Relaxed structures: β-In0.5Ga1.5O3/β-AlIn0.5Ga0.5O3 on β-In0.5Ga1.5O3(−201)

Each layer is strained to the substrate's lattice, and an alloy is one ordered cell. In a superlattice, the layers' middles were held while the interfaces relaxed.

Bulk beta-AlIn0.5Ga0.5O3, strained in its (-201) plane (AlIn0.5Ga0.5O3), relaxed in r2SCAN:
{"group": "P2/m", "cell": {"a": 5.814, "b": 3.133, "c": 12.345, "beta": 101.01}, "sites": [["Al", "2m", 0.2122, 0, 0.9197], ["Al", "2n", 0.2903, 0.5, 0.1437], ["Ga", "2n", 0.1922, 0.5, 0.4054], ["In", "2m", 0.3406, 0, 0.6677], ["O", "2m", 0.0933, 0, 0.1436], ["O", "2m", 0.2572, 0, 0.486], ["O", "2m", 0.4562, 0, 0.8471], ["O", "2n", 0.1061, 0.5, 0.6691], ["O", "2n", 0.2504, 0.5, 0.9914], ["O", "2n", 0.3928, 0.5, 0.3045]]}

A superlattice of the two layers (12 Al, 24 Ga, 12 In and 72 O atoms), relaxed in r2SCAN:
120
Lattice="15.2575 0 0 0 3.133 0 5.9028 0 28.175" pbc="T T T"
Ga 2.253 1.567 0.013
O 13.712 0 0.905
O 11.332 1.567 0.985
O 3.237 0 1.101
O 5.883 1.567 1.072
O 0.764 1.567 1.241
O 8.428 0 1.308
Al 15.306 0 1.731
Ga 7.541 1.567 1.76
Ga 11.247 1.567 2.843
Al 3.457 0 2.902
O 10.365 0 3.307
O 2.719 1.567 3.374
O 15.61 0 3.522
O 12.915 1.567 3.538
O 7.418 1.567 3.617
O 5.045 0 3.732
In 8.585 0 4.593
In 13.731 0 4.642
Al 1.331 1.567 4.604
Al 5.742 1.567 4.636
O 2.028 0 5.513
O 14.908 1.567 5.616
O 6.706 0 5.717
O 9.402 1.567 5.689
O 11.956 0 5.935
O 4.348 1.567 5.853
Al 3.625 0 6.339
Ga 11.066 1.567 6.379
Al 6.975 0 7.514
Ga 14.791 1.567 7.474
O 13.901 0 7.918
O 6.252 1.567 8
O 3.893 0 8.136
O 10.948 1.567 8.237
O 16.455 1.567 8.164
O 8.572 0 8.34
In 12.126 0 9.211
Al 4.857 1.567 9.217
Al 9.269 1.567 9.249
In 2.014 0 9.26
O 5.554 0 10.121
O 3.181 1.567 10.236
O 10.246 0 10.331
O 12.942 1.567 10.315
O 15.492 0 10.546
O 7.881 1.567 10.48
Al 7.142 0 10.951
Ga 14.61 1.567 11.01
Al 10.55 0 12.122
Ga 3.058 1.567 12.093
O 17.429 0 12.545
O 9.835 1.567 12.612
O 7.362 0 12.753
O 4.717 1.567 12.781
O 12.144 0 12.948
O 14.525 1.567 12.868
Ga 8.346 1.567 13.84
In 5.487 0 13.912
In 15.694 0 13.868
Al 12.835 1.567 13.86
O 9.016 0 14.823
O 13.789 0 14.929
O 6.601 1.567 14.92
O 16.476 1.567 15.002
O 11.48 1.567 15.115
O 3.741 0 15.217
Ga 10.668 0 15.674
Ga 18.141 1.567 15.721
Ga 14.077 0 16.787
Ga 6.578 1.567 16.777
O 5.717 0 17.269
O 13.285 1.567 17.365
O 10.871 0 17.542
O 8.234 1.567 17.487
O 15.734 0 17.637
O 18.156 1.567 17.578
In 4.016 0 18.611
In 8.973 0 18.645
Ga 11.836 1.567 18.622
Ga 16.397 1.567 18.628
O 12.498 0 19.608
O 17.373 0 19.707
O 10.079 1.567 19.677
O 4.754 1.567 19.777
O 14.954 1.567 19.898
O 7.266 0 19.983
Ga 14.148 0 20.457
Ga 6.412 1.567 20.495
Ga 10.09 1.567 21.533
Ga 17.611 0 21.571
O 9.236 0 22.045
O 16.806 1.567 22.13
O 14.387 0 22.321
O 11.748 1.567 22.251
O 19.261 0 22.42
O 6.423 1.567 22.351
In 7.529 0 23.383
In 12.486 0 23.417
Ga 15.362 1.567 23.4
Ga 19.924 1.567 23.406
O 16.026 0 24.391
O 13.603 1.567 24.45
O 5.631 0 24.486
O 8.268 1.567 24.541
O 18.474 1.567 24.663
O 10.785 0 24.759
Ga 17.683 0 25.241
Ga 9.924 1.567 25.251
Ga 13.619 1.567 26.307
Ga 5.834 0 26.354
O 12.761 0 26.811
O 20.279 1.567 26.913
O 15.283 1.567 27.026
O 17.971 0 27.099
O 9.901 1.567 27.108
O 7.487 0 27.205
In 11.015 0 28.116
In 16.066 0 28.16
Al 18.925 1.567 28.168
